Relaxed point defects in YWN3 (C2/c)

Each is one defect in a periodic cell, named by the atoms that it adds and removes. Nearby atoms may have rearranged, and its site needn't be the most stable one. Unless it was free, the lattice is the bulk crystal's, which may come from another functional.

Ca in place of one Y atom (CaN36W12Y11, charge +1), loosely relaxed in r2SCAN:
60
Lattice="0 -9.4843 0 -8.7443 0 -5.8033 7.7507 -4.7421 -5.823" pbc="T T T"
N 0.219 -11.964 -10.754
N -0.101 -5.667 -10.847
W 0.785 -10.338 -10.289
Y -1.583 -13.279 -10.172
Ca -1.446 -7.479 -10.05
N -3.005 -5.665 -9.649
N -3.414 -12.023 -9.499
N -0.324 -9.545 -8.929
N -3.725 -9.439 -8.493
N 1.684 -4.62 -8.474
N 4.703 -11.358 -7.768
N 4.206 -8.481 -7.828
N -0.95 -6.955 -7.759
N -1.261 -3.641 -7.832
W 5.173 -13.144 -7.384
W -5.857 -3.843 -7.372
Y 2.541 -10.269 -7.349
W -4.932 -8.619 -7.251
W -0.355 -8.566 -7.317
Y 2.763 -6.602 -7.295
Y -2.688 -5.527 -7.319
Y -2.739 -11.356 -7.242
W 0.459 -3.837 -7.194
N 1.379 -8.372 -6.673
N -4.306 -7.022 -6.735
N -4.141 -3.669 -6.699
N 1.046 -11.725 -6.648
N 3.97 -4.548 -6.203
N -1.606 -9.384 -6.091
N -7.059 -4.717 -6.14
N 6.39 -10.516 -5.758
N -4.879 -9.512 -5.59
N 6.084 -8.992 -5.591
N 0.611 -4.744 -5.542
N 3.184 -10.456 -5.023
N 3.389 -7.048 -5.015
N -2.35 -5.729 -4.952
N -2.194 -2.333 -4.87
Y -3.828 -7.471 -4.495
W 4.043 -5.462 -4.513
W 4.916 -10.403 -4.359
W -1.492 -10.239 -4.429
Y 1.78 -8.539 -4.395
Y -3.862 -3.814 -4.407
Y 1.719 -2.722 -4.378
W -0.621 -5.563 -4.317
W -6.15 -0.778 -4.319
N 0.24 -10.457 -3.779
N 0.045 -7.136 -3.806
N -5.223 -5.75 -3.835
N -5.53 -2.38 -3.797
N -2.695 -9.28 -3.209
N 2.795 -4.71 -3.238
N -0.613 -4.656 -2.621
N 2.058 -8.423 -2.056
N 2.237 -2.244 -2.043
W -2.15 -4.832 -1.554
Y 0.724 -10.164 -1.511
Y 0.618 -6.608 -1.435
N -0.879 -8.467 -0.941

Ca in place of one Y atom (CaN36W12Y11, charge +3), loosely relaxed in r2SCAN:
60
Lattice="0 -9.4843 0 -8.7443 0 -5.8033 7.7507 -4.7421 -5.823" pbc="T T T"
N 0.062 -11.826 -10.853
N -0.07 -5.643 -10.846
W 0.734 -10.276 -10.268
Y -1.519 -13.375 -10.214
Ca -1.312 -7.416 -9.974
N -3.318 -12.021 -9.741
N -2.989 -5.724 -9.611
N -0.423 -9.511 -8.925
N 1.749 -4.573 -8.479
N -3.751 -9.58 -8.334
N 4.311 -8.434 -7.946
N -1.25 -3.723 -7.893
N 4.718 -11.341 -7.681
N -0.884 -6.928 -7.67
W -5.818 -3.827 -7.406
W 5.208 -13.149 -7.322
Y 2.543 -10.377 -7.281
W -0.318 -8.566 -7.287
Y 2.774 -6.589 -7.28
Y -2.68 -5.545 -7.308
Y -2.506 -11.369 -7.216
W -4.946 -8.63 -7.158
W 0.46 -3.882 -7.224
N -4.082 -3.622 -6.793
N 1.449 -8.434 -6.709
N -4.332 -7.019 -6.709
N 0.939 -11.749 -6.636
N 4.043 -4.635 -6.164
N -6.993 -4.616 -6.097
N -1.55 -9.374 -6.048
N 6.46 -8.669 -6.002
N 5.729 -9.635 -5.639
N 0.64 -4.855 -5.616
N -4.865 -9.467 -5.491
N 3.454 -7.174 -5.003
N 2.98 -10.589 -4.9
N -2.397 -5.696 -4.851
N -2.247 -2.31 -4.876
W 4.06 -5.564 -4.484
Y -3.948 -3.794 -4.507
W -1.54 -10.226 -4.383
Y 1.725 -8.6 -4.416
Y -3.86 -7.468 -4.409
W -0.595 -5.67 -4.388
Y 1.489 -2.839 -4.327
W -6.13 -0.778 -4.282
W 4.657 -10.45 -4.145
N -0.005 -7.262 -3.85
N -5.298 -5.779 -3.779
N 0.162 -10.505 -3.718
N -5.557 -2.39 -3.747
N 2.783 -4.818 -3.209
N -2.717 -9.253 -3.148
N -0.428 -4.739 -2.731
N 2.086 -8.477 -2.072
N 2.263 -2.246 -2.11
W -2.122 -4.832 -1.834
Y 0.879 -6.624 -1.569
Y 0.717 -10.207 -1.513
N -0.818 -8.415 -0.965

Ca in place of one Y atom (CaN36W12Y11, atomic moments summing to 0.8 μB), loosely relaxed in r2SCAN:
60
Lattice="0 -9.4843 0 -8.7443 0 -5.8033 7.7507 -4.7421 -5.823" pbc="T T T"
N -0.112 -5.805 -10.746
Ca -1.782 -4.009 -10.31
Y -1.56 -7.508 -10.177
W 0.729 -10.407 -10.098
N -3.383 -11.951 -9.56
N -0.182 -11.94 -9.598
N -3.072 -5.896 -9.533
N -0.364 -9.24 -9.06
N -0.786 -12.512 -8.388
N -3.765 -9.456 -8.371
N 1.757 -4.766 -8.407
N 4.545 -11.773 -7.857
N 4.304 -8.408 -7.88
N -0.945 -6.866 -7.745
W 5.193 -13.377 -7.415
Y -2.687 -11.396 -7.324
W -0.313 -8.49 -7.345
Y 2.863 -6.667 -7.304
W -5.896 -4.054 -7.307
Y 2.938 -10.271 -7.227
W -5.025 -8.63 -7.165
Y -2.8 -5.677 -7.249
W 0.594 -3.765 -7.239
N -4.131 -3.773 -6.751
N 1.418 -11.804 -6.655
N 1.425 -8.408 -6.721
N -4.42 -7.026 -6.651
N -1.515 -9.471 -6.165
N -7.069 -5.117 -6.12
N 4.037 -4.743 -6.11
N 6.052 -9.546 -5.55
N 0.465 -4.65 -5.56
N -4.951 -9.493 -5.502
N 3.359 -7.238 -4.978
N -2.141 -2.462 -5.019
N 3.099 -10.485 -4.863
N -2.431 -5.788 -4.932
W -1.466 -10.364 -4.508
W 3.997 -5.659 -4.456
Y 1.671 -8.659 -4.394
Y -3.819 -3.895 -4.385
Y -3.842 -7.552 -4.324
W -0.691 -5.554 -4.34
Y 1.722 -2.841 -4.328
W -6.152 -0.883 -4.259
W 4.833 -10.336 -4.249
N 0.022 -7.143 -3.899
N 0.242 -10.565 -3.809
N -5.479 -2.473 -3.811
N -5.267 -5.785 -3.704
N -2.681 -9.51 -3.263
N 2.754 -4.858 -3.205
N -0.56 -4.709 -2.657
N 2.002 -8.46 -2.043
N 2.135 -2.474 -1.925
Y 0.5 -6.686 -1.657
W -1.744 -3.88 -1.368
Y 0.576 -0.872 -1.448
N -0.821 -8.432 -1
N -1.104 -2.291 -0.858

Ca in place of one Y atom (CaN36W12Y11, charge +2, atomic moments summing to 0.7 μB), loosely relaxed in r2SCAN:
60
Lattice="0 -9.4843 0 -8.7443 0 -5.8033 7.7507 -4.7421 -5.823" pbc="T T T"
N 0.079 -11.864 -10.823
N -0.095 -5.647 -10.833
W 0.753 -10.306 -10.267
Y -1.554 -13.354 -10.193
Ca -1.367 -7.434 -9.983
N -3.337 -12.026 -9.647
N -3.008 -5.715 -9.606
N -0.4 -9.506 -8.945
N 1.739 -4.614 -8.472
N -3.775 -9.553 -8.382
N 4.281 -8.427 -7.948
N -1.248 -3.705 -7.874
N -0.894 -6.941 -7.674
N 4.779 -11.304 -7.611
W -5.819 -3.845 -7.401
W 5.218 -13.123 -7.331
Y 2.596 -10.354 -7.265
W -0.315 -8.577 -7.303
Y 2.785 -6.614 -7.291
Y -2.681 -5.548 -7.308
Y -2.582 -11.379 -7.239
W -4.967 -8.641 -7.181
W 0.468 -3.879 -7.219
N -4.089 -3.648 -6.77
N 1.445 -8.436 -6.705
N -4.341 -7.033 -6.732
N 0.992 -11.755 -6.65
N 4.047 -4.612 -6.181
N -1.555 -9.398 -6.08
N -6.964 -4.693 -6.116
N 6.528 -8.564 -6.038
N 5.848 -9.64 -5.598
N 0.623 -4.836 -5.602
N -4.884 -9.484 -5.514
N 3.416 -7.135 -5.004
N 3.001 -10.58 -4.893
N -2.396 -5.727 -4.905
N -2.272 -2.303 -4.867
Y -3.862 -7.479 -4.451
W 4.051 -5.535 -4.497
Y -3.935 -3.825 -4.48
W -1.545 -10.224 -4.4
Y 1.735 -8.606 -4.409
W -0.61 -5.667 -4.387
Y 1.527 -2.823 -4.326
W -6.148 -0.796 -4.29
W 4.718 -10.432 -4.208
N 0.004 -7.253 -3.848
N -5.277 -5.805 -3.767
N -5.572 -2.415 -3.778
N 0.155 -10.51 -3.723
N -2.707 -9.211 -3.178
N 2.779 -4.783 -3.232
N -0.455 -4.734 -2.738
N 2.055 -8.479 -2.065
N 2.235 -2.262 -2.061
W -2.09 -4.751 -1.744
Y 0.689 -10.224 -1.501
Y 0.818 -6.635 -1.548
N -0.817 -8.431 -0.953

Ca in place of one Y atom (CaN96W32Y31, charge -1), relaxed in r2SCAN:
160
Lattice="8.7443 -9.4843 5.8033 -8.7443 -9.4843 -5.8033 13.249 0 -5.8296" pbc="T T T"
N 5.377 -10.523 -10.745
Y 3.941 -8.632 -10.18
N 2.505 -10.522 -9.612
N -0.433 -9.479 -9.044
N 7.193 -9.488 -8.405
N 9.728 -13.2 -7.868
N 4.495 -11.762 -7.831
N 4.255 -8.441 -7.835
N 9.997 -7.023 -7.841
N 9.749 -3.695 -7.84
W 5.154 -13.357 -7.373
W -0.345 -8.619 -7.367
W 10.651 -8.62 -7.383
Y 8.319 -15.07 -7.275
Y 8.334 -11.432 -7.28
Y 2.816 -10.319 -7.269
Y 2.826 -6.674 -7.275
Y 8.308 -5.586 -7.279
W 5.979 -8.627 -7.172
N 6.879 -13.179 -6.716
N 1.136 -11.763 -6.709
N 1.379 -8.435 -6.708
N 6.635 -7.035 -6.709
N 6.899 -3.714 -6.688
N 9.43 -9.473 -6.154
N 3.941 -14.225 -6.144
N -1.557 -9.487 -6.136
N 3.935 -4.742 -6.122
N 11.526 -14.278 -5.555
N -4.935 -9.479 -5.486
N 6.059 -9.484 -5.495
N 11.564 -4.728 -5.505
N 14.158 -10.457 -4.963
N 14.372 -16.691 -4.94
N 8.615 -15.272 -4.933
N -2.131 -11.941 -4.921
N 8.881 -11.942 -4.932
N 3.123 -10.527 -4.926
N 3.369 -7.203 -4.922
N 14.356 -7.182 -4.937
N 8.627 -5.787 -4.93
N 8.874 -2.458 -4.92
W 4.027 -15.083 -4.466
W 15.024 -15.094 -4.467
W -1.473 -10.346 -4.458
W 9.516 -10.328 -4.468
W 4.024 -5.607 -4.458
W 15.02 -5.595 -4.479
W 9.526 -0.86 -4.472
Y 7.182 -17.019 -4.368
Y 7.203 -13.373 -4.372
Y 1.685 -12.282 -4.359
Ca 12.686 -12.312 -4.376
Y 12.686 -8.664 -4.376
Y 1.685 -8.641 -4.359
Y -3.805 -7.535 -4.357
Y 7.186 -7.539 -4.366
Y 7.192 -3.903 -4.365
Y 12.685 -2.79 -4.376
W 10.348 -15.092 -4.284
W -6.148 -10.344 -4.253
W 4.848 -10.347 -4.265
W -0.649 -5.599 -4.259
W 10.351 -5.595 -4.272
N 11.002 -16.688 -3.812
N 5.75 -15.261 -3.803
N -5.495 -11.942 -3.805
N 5.507 -11.942 -3.807
N 0.253 -10.523 -3.806
N 11.213 -10.456 -3.788
N 0.007 -7.195 -3.802
N 11.017 -7.182 -3.814
N 5.751 -5.784 -3.8
N 5.51 -2.457 -3.804
N 13.845 -14.285 -3.194
N 2.811 -14.224 -3.236
N -2.69 -9.477 -3.235
N 8.287 -9.469 -3.237
N 2.806 -4.738 -3.231
N 13.806 -4.729 -3.247
N -0.555 -14.226 -2.601
N 10.43 -14.237 -2.595
N 4.937 -9.486 -2.59
N 15.942 -9.474 -2.597
N -0.561 -4.741 -2.58
N 10.44 -4.736 -2.594
N 7.736 -16.51 -2.02
N 7.501 -13.181 -2.026
N 2.24 -11.772 -2.02
N 13.289 -11.755 -1.953
N 1.998 -8.44 -2.02
N 12.999 -8.437 -2.031
N 7.745 -7.017 -2.017
N 18.736 -7.035 -2.043
N 7.5 -3.695 -2.021
N 2.242 -2.279 -2.017
W 2.895 -13.368 -1.555
W 8.399 -8.616 -1.562
W 19.393 -8.627 -1.58
W 2.898 -3.875 -1.558
Y 0.555 -16.158 -1.451
Y 6.061 -15.059 -1.461
W 13.912 -13.366 -1.549
Y 6.062 -11.427 -1.461
Y 17.039 -11.432 -1.472
Y 11.571 -10.341 -1.483
Y 0.56 -6.687 -1.452
Y 11.564 -6.687 -1.471
Y 6.062 -5.58 -1.461
Y 6.062 -1.94 -1.461
W 3.724 -18.103 -1.359
W -1.79 -13.364 -1.374
W 9.227 -13.367 -1.367
Y 0.552 -10.34 -1.439
W 3.723 -8.616 -1.361
W 14.72 -8.621 -1.369
W -1.776 -3.873 -1.353
W 9.225 -3.875 -1.364
N -1.169 -11.752 -0.973
N 4.386 -16.51 -0.903
N 4.622 -13.181 -0.898
N 9.883 -11.772 -0.902
N -0.876 -8.436 -0.892
N 10.125 -8.439 -0.904
N 4.377 -7.017 -0.905
N 15.374 -7.023 -0.911
N 4.624 -3.695 -0.902
N -1.118 -2.277 -0.894
N 1.694 -14.237 -0.325
N 7.188 -9.486 -0.331
N 18.181 -9.489 -0.346
N 1.685 -4.736 -0.327
N 9.309 -14.223 0.314
N 3.833 -9.47 0.314
N 14.811 -9.477 0.312
N 9.314 -4.738 0.308
N 6.372 -15.261 0.882
N 6.616 -11.942 0.885
N 11.87 -10.523 0.884
N 12.117 -7.196 0.88
N 6.371 -5.784 0.879
W 7.275 -10.347 1.343
Y 4.919 -13.373 1.449
Y 10.436 -12.282 1.438
Y 10.437 -8.641 1.436
Y 4.935 -7.539 1.445
Y 4.93 -3.903 1.443
W 2.606 -10.329 1.547
W 13.596 -10.346 1.537
W 8.098 -5.607 1.537
N 3.509 -15.272 2.012
N 3.242 -11.943 2.01
N 8.999 -10.526 2.005
N 8.754 -7.203 2
N 3.495 -5.787 2.009
N 6.061 -9.484 2.572
N 13.682 -9.487 3.215
N 10.745 -8.436 3.784
Y 9.307 -10.319 4.348
N 7.868 -8.441 4.911

Ta in place of one W atom (N36TaW11Y12, charge +1), loosely relaxed in r2SCAN:
60
Lattice="0 -9.4843 0 -8.7443 0 -5.8033 7.7507 -4.7421 -5.823" pbc="T T T"
N -0.215 -5.729 -10.727
Y -1.768 -7.531 -10.152
Ta 1.035 -9.556 -10.143
Y -1.708 -3.98 -10.12
N -3.278 -11.95 -9.623
N -3.077 -5.722 -9.576
N 1.797 -11.294 -9.5
N -0.608 -9.376 -9.08
N 1.671 -5.012 -8.462
N -3.858 -9.472 -8.442
N 4.259 -8.348 -7.854
N -1.216 -3.701 -7.888
N 4.504 -11.785 -7.828
N -1.037 -6.941 -7.833
W 5.183 -13.351 -7.359
W -0.435 -8.557 -7.381
W -5.883 -3.893 -7.362
Y -2.685 -11.423 -7.305
Y 2.739 -10.431 -7.332
W -5.072 -8.688 -7.16
Y 2.808 -6.725 -7.188
Y -2.758 -5.598 -7.227
W 0.503 -3.996 -7.235
N 1.334 -8.485 -6.779
N 1.176 -11.935 -6.674
N -4.397 -7.115 -6.666
N -4.137 -3.704 -6.735
N -7.105 -4.894 -6.203
N -1.633 -9.396 -6.136
N 3.938 -4.71 -6.136
N 0.576 -4.87 -5.574
N -5.042 -9.645 -5.513
N 5.993 -9.491 -5.545
N -2.355 -5.824 -4.972
N -2.042 -2.422 -5.018
N 3.074 -10.55 -4.938
N 3.321 -7.166 -4.931
W -1.477 -10.301 -4.486
W 3.953 -5.559 -4.466
Y 1.671 -8.672 -4.397
Y -3.913 -7.572 -4.352
Y 1.593 -2.833 -4.375
W 4.795 -10.361 -4.301
W -0.654 -5.637 -4.326
Y -3.626 -3.868 -4.348
W -6.245 -1.086 -4.332
N -5.825 -2.885 -4.126
N 0.236 -10.487 -3.813
N -0.008 -7.226 -3.787
N -4.914 -5.539 -3.819
N -2.676 -9.509 -3.194
N 2.727 -4.718 -3.25
N -0.617 -4.684 -2.691
N 1.963 -8.426 -2.027
N 2.179 -2.296 -1.971
Y 0.518 -6.641 -1.616
Y 0.519 -0.826 -1.481
W -1.788 -3.85 -1.375
N -1.136 -2.265 -0.853
N -0.843 -8.356 -0.812

Ta in place of one W atom (N36TaW11Y12, charge +3), loosely relaxed in r2SCAN:
60
Lattice="0 -9.4843 0 -8.7443 0 -5.8033 7.7507 -4.7421 -5.823" pbc="T T T"
N -0.22 -5.779 -10.721
Ta 0.968 -9.412 -10.163
Y -1.856 -7.526 -10.142
Y -1.713 -3.982 -10.108
N -3.279 -11.942 -9.574
N -3.099 -5.706 -9.559
N -0.613 -9.372 -9.075
N 1.656 -5 -8.487
N -3.836 -9.426 -8.43
N 4.501 -11.82 -7.891
N 4.229 -8.437 -7.881
N -1.221 -3.681 -7.885
N -1.029 -6.953 -7.782
W -5.906 -3.873 -7.375
W 5.177 -13.37 -7.334
Y -2.72 -11.427 -7.275
W -0.434 -8.565 -7.342
W 0.509 -3.965 -7.266
Y 2.814 -6.729 -7.216
Y -2.773 -5.603 -7.226
Y 2.912 -10.363 -7.124
W -5.078 -8.685 -7.144
N 1.257 -11.881 -6.844
N 1.342 -8.498 -6.772
N -4.179 -3.744 -6.678
N -4.395 -7.127 -6.609
N -7.191 -4.772 -6.182
N -1.654 -9.366 -6.065
N 3.911 -4.681 -6.112
N 5.973 -9.522 -5.575
N 0.575 -4.778 -5.576
N -5.022 -9.682 -5.517
N 3.339 -7.176 -4.955
N -2.016 -2.465 -5.018
N 3.09 -10.538 -4.898
N -2.379 -5.791 -4.949
W -1.451 -10.344 -4.46
W 3.932 -5.563 -4.46
Y 1.665 -8.632 -4.356
Y -3.668 -7.726 -4.397
Y -3.588 -3.844 -4.366
Y 1.62 -2.832 -4.404
W 4.821 -10.352 -4.263
W -0.653 -5.587 -4.335
W -6.245 -1.096 -4.333
N -5.994 -6.606 -4.097
N -5.773 -2.884 -4.041
N -5.054 -5.774 -3.881
N 0.266 -10.496 -3.819
N -0.015 -7.176 -3.801
N 2.697 -4.738 -3.236
N -2.641 -9.58 -3.148
N -0.599 -4.652 -2.699
N 1.952 -8.411 -1.998
N 2.218 -2.262 -1.997
Y 0.484 -6.625 -1.615
Y 0.511 -0.834 -1.472
W -1.793 -3.858 -1.388
N -1.199 -2.26 -0.855
N -0.853 -8.358 -0.801

Ta in place of one W atom (N36TaW11Y12, atomic moments summing to 0.7 μB), loosely relaxed in r2SCAN:
60
Lattice="0 -9.4843 0 -8.7443 0 -5.8033 7.7507 -4.7421 -5.823" pbc="T T T"
N 0.118 -12.018 -10.767
N -0.124 -5.788 -10.728
Ta 0.812 -10.305 -10.246
Y -1.568 -7.55 -10.154
Y -1.608 -3.951 -10.169
N -3.233 -11.944 -9.615
N -3.01 -5.805 -9.592
N -0.477 -9.467 -9.009
N -3.814 -9.488 -8.385
N 1.687 -4.759 -8.4
N 4.516 -11.771 -7.829
N 4.264 -8.436 -7.834
N -0.99 -6.999 -7.811
N -1.248 -3.7 -7.843
W 5.153 -13.373 -7.373
W -5.844 -3.878 -7.365
Y -2.675 -11.424 -7.263
Y 2.838 -10.322 -7.262
W -0.354 -8.603 -7.347
Y 2.813 -6.691 -7.27
Y -2.692 -5.575 -7.263
W -5.026 -8.625 -7.151
W 0.477 -3.88 -7.177
N 1.14 -11.769 -6.729
N 1.386 -8.451 -6.706
N -4.368 -7.03 -6.694
N -4.116 -3.694 -6.693
N -7.068 -4.739 -6.172
N -1.578 -9.458 -6.115
N 3.938 -4.754 -6.139
N -4.94 -9.475 -5.469
N 6.066 -9.484 -5.493
N 0.579 -4.728 -5.496
N 3.131 -10.529 -4.921
N 3.365 -7.212 -4.924
N -2.362 -5.78 -4.938
N -2.107 -2.458 -4.929
W -1.467 -10.345 -4.455
W 4.014 -5.615 -4.462
Y 1.687 -8.649 -4.364
Y -3.765 -7.54 -4.367
Y -3.781 -3.898 -4.355
Y 1.691 -2.799 -4.361
W 4.85 -10.347 -4.26
W -0.644 -5.593 -4.276
W -6.15 -0.88 -4.247
N 0.255 -10.521 -3.791
N 0.008 -7.192 -3.816
N -5.182 -5.78 -3.774
N -5.496 -2.479 -3.796
N -2.688 -9.496 -3.223
N 2.805 -4.744 -3.24
N -0.568 -4.739 -2.599
N 1.999 -8.439 -2.021
N 2.248 -2.279 -2.029
Y 0.566 -6.679 -1.489
Y 0.569 -0.852 -1.453
W -1.767 -3.878 -1.348
N -0.876 -8.444 -0.889
N -1.118 -2.282 -0.882

Ta in place of one W atom (N36TaW11Y12, charge +2, atomic moments summing to 0.7 μB), loosely relaxed in r2SCAN:
60
Lattice="0 -9.4843 0 -8.7443 0 -5.8033 7.7507 -4.7421 -5.823" pbc="T T T"
N -0.215 -5.763 -10.723
Ta 0.978 -9.491 -10.176
Y -1.81 -7.528 -10.138
Y -1.698 -3.976 -10.109
N -3.276 -11.95 -9.592
N -3.081 -5.708 -9.565
N -0.609 -9.397 -9.074
N 1.665 -5.012 -8.476
N -3.838 -9.45 -8.431
N 4.237 -8.404 -7.863
N -1.212 -3.683 -7.882
N 4.518 -11.794 -7.844
N -1.044 -6.972 -7.808
W -0.429 -8.579 -7.359
W -5.896 -3.868 -7.381
W 5.191 -13.356 -7.34
Y -2.718 -11.435 -7.274
W 0.518 -3.962 -7.26
Y 2.877 -10.35 -7.185
Y 2.813 -6.722 -7.2
Y -2.76 -5.607 -7.223
W -5.07 -8.693 -7.148
N 1.252 -11.887 -6.799
N 1.338 -8.482 -6.76
N -4.164 -3.74 -6.698
N -4.38 -7.134 -6.637
N -7.177 -4.78 -6.216
N -1.635 -9.415 -6.107
N 3.928 -4.69 -6.121
N 5.987 -9.504 -5.561
N 0.569 -4.783 -5.574
N -5.028 -9.682 -5.517
N -2.064 -2.458 -4.989
N 3.091 -10.533 -4.905
N 3.332 -7.166 -4.941
N -2.37 -5.82 -4.949
W -1.476 -10.337 -4.467
W 3.948 -5.557 -4.462
Y 1.666 -8.645 -4.365
Y -3.816 -7.647 -4.356
Y -3.638 -3.905 -4.35
Y 1.619 -2.821 -4.404
W 4.82 -10.357 -4.273
W -0.653 -5.595 -4.33
W -6.242 -1.104 -4.331
N -6.018 -6.637 -4.074
N -5.804 -2.897 -4.069
N 0.245 -10.499 -3.819
N 0.01 -7.174 -3.796
N -5.059 -5.694 -3.788
N 2.711 -4.721 -3.251
N -2.658 -9.531 -3.169
N -0.612 -4.657 -2.695
N 1.962 -8.416 -2.009
N 2.224 -2.253 -2.002
Y 0.512 -6.623 -1.617
Y 0.521 -0.831 -1.477
W -1.789 -3.846 -1.38
N -1.179 -2.25 -0.855
N -0.835 -8.353 -0.804

Ta in place of one W atom (N96TaW31Y32, charge -1), relaxed in r2SCAN:
160
Lattice="8.7443 -9.4843 5.8033 -8.7443 -9.4843 -5.8033 13.249 0 -5.8296" pbc="T T T"
N 5.384 -10.536 -10.747
Y 3.979 -8.601 -10.201
N 2.506 -10.525 -9.617
N -0.428 -9.474 -9.048
N 7.196 -9.49 -8.401
N 9.75 -13.181 -7.842
N 4.496 -11.764 -7.831
N 4.26 -8.435 -7.833
N 10.028 -7.023 -7.808
N 9.76 -3.683 -7.833
W 5.153 -13.36 -7.375
W -0.34 -8.614 -7.372
W 10.667 -8.627 -7.376
Y 8.318 -15.068 -7.277
Y 8.316 -11.425 -7.28
Y 2.818 -10.31 -7.284
Y 2.838 -6.667 -7.274
Y 8.326 -5.579 -7.294
W 5.983 -8.62 -7.174
N 6.877 -13.181 -6.714
N 1.139 -11.76 -6.717
N 1.385 -8.426 -6.714
N 6.64 -7.027 -6.71
N 6.881 -3.7 -6.712
N 3.94 -14.227 -6.148
N -1.546 -9.488 -6.143
N 9.442 -9.487 -6.149
N 3.919 -4.724 -6.116
N 11.547 -14.215 -5.499
N -4.928 -9.489 -5.489
N 6.067 -9.478 -5.496
N 11.565 -4.734 -5.5
N 14.373 -16.73 -5.01
N 8.617 -15.267 -4.935
N -2.127 -11.934 -4.921
N 8.865 -11.939 -4.931
N 3.13 -10.516 -4.937
N 14.125 -10.524 -4.937
N 3.375 -7.197 -4.924
N 14.37 -7.198 -4.933
N 8.627 -5.783 -4.92
N 8.873 -2.458 -4.925
W 4.022 -15.085 -4.469
Ta 15.026 -15.088 -4.457
W -1.469 -10.338 -4.462
W 9.524 -10.344 -4.472
W 4.023 -5.6 -4.455
W 15.024 -5.601 -4.477
W 9.53 -0.86 -4.474
Y 7.184 -17.02 -4.368
Y 7.185 -13.382 -4.368
Y 1.696 -12.276 -4.369
Y 12.69 -12.287 -4.358
Y 1.691 -8.636 -4.369
Y 12.688 -8.645 -4.375
Y 7.188 -7.534 -4.369
Y 7.191 -3.899 -4.378
Y 12.685 -2.787 -4.377
W 10.341 -15.084 -4.268
W -6.145 -10.341 -4.255
W 4.851 -10.341 -4.269
Y -3.829 -7.512 -4.34
W -0.643 -5.602 -4.259
W 10.351 -5.602 -4.27
N 11.003 -16.675 -3.813
N 5.747 -15.264 -3.805
N -5.484 -11.936 -3.797
N 5.504 -11.938 -3.811
N 0.255 -10.52 -3.803
N 11.245 -10.521 -3.81
N 0.016 -7.197 -3.798
N 11.01 -7.198 -3.813
N 5.752 -5.778 -3.803
N 5.507 -2.458 -3.809
N 2.808 -14.22 -3.251
N 13.741 -14.201 -3.193
N -2.68 -9.481 -3.227
N 8.309 -9.476 -3.245
N 2.806 -4.742 -3.224
N 13.809 -4.734 -3.249
N -0.573 -14.228 -2.588
N 10.423 -14.226 -2.59
N 4.937 -9.484 -2.591
N 15.933 -9.478 -2.601
N -0.556 -4.745 -2.579
N 10.44 -4.743 -2.592
N 7.74 -16.506 -2.027
N 7.492 -13.18 -2.025
N 2.251 -11.754 -2.04
N 13.242 -11.73 -2.02
N 2.002 -8.438 -2.023
N 12.995 -8.435 -2.033
N 7.738 -7.024 -2.021
N 18.731 -7.029 -2.046
N 7.501 -3.695 -2.027
N 2.247 -2.285 -2.016
W 2.892 -13.361 -1.563
W 13.88 -13.336 -1.551
W 8.394 -8.621 -1.566
W 19.387 -8.628 -1.589
W 2.901 -3.879 -1.552
Y 6.053 -15.066 -1.457
Y 6.043 -11.436 -1.455
Y 17.051 -11.431 -1.471
Y 0.573 -10.338 -1.455
Y 11.555 -10.321 -1.468
Y 0.563 -6.688 -1.453
Y 11.559 -6.683 -1.468
Y 6.064 -5.577 -1.462
Y 6.067 -1.94 -1.463
W 3.729 -18.112 -1.361
Y 0.592 -16.176 -1.437
W 9.215 -13.359 -1.361
W 3.724 -8.617 -1.361
W 14.718 -8.618 -1.37
W 9.225 -3.873 -1.366
W -1.774 -13.362 -1.349
W -1.769 -3.875 -1.349
N 4.381 -16.514 -0.91
N 4.625 -13.191 -0.889
N -1.119 -11.766 -0.892
N 9.875 -11.764 -0.905
N -0.858 -8.45 -0.885
N 10.118 -8.437 -0.908
N 4.38 -7.02 -0.905
N 15.375 -7.022 -0.914
N 4.627 -3.695 -0.897
N -1.109 -2.282 -0.891
N 1.681 -14.201 -0.364
N 7.182 -9.488 -0.338
N 18.177 -9.491 -0.35
N 1.686 -4.743 -0.324
N 9.312 -14.215 0.316
N 3.809 -9.474 0.315
N 14.807 -9.476 0.307
N 9.306 -4.732 0.309
N 6.387 -15.271 0.876
N 6.619 -11.944 0.886
N 11.87 -10.524 0.878
N 12.112 -7.198 0.872
N 6.369 -5.781 0.879
W 7.272 -10.349 1.34
Y 10.436 -12.28 1.443
Y 10.431 -8.641 1.437
Y 4.935 -7.536 1.443
Y 4.941 -3.894 1.449
Y 4.921 -13.405 1.453
W 13.595 -10.345 1.536
W 8.095 -5.604 1.543
W 2.599 -10.339 1.552
N 3.254 -11.931 2.014
N 8.997 -10.529 2.003
N 8.749 -7.202 1.986
N 3.499 -5.778 2.011
N 3.574 -15.256 2.053
N 6.047 -9.484 2.562
N 13.693 -9.491 3.213
N 10.757 -8.46 3.763
Y 9.311 -10.321 4.348
N 7.859 -8.455 4.885
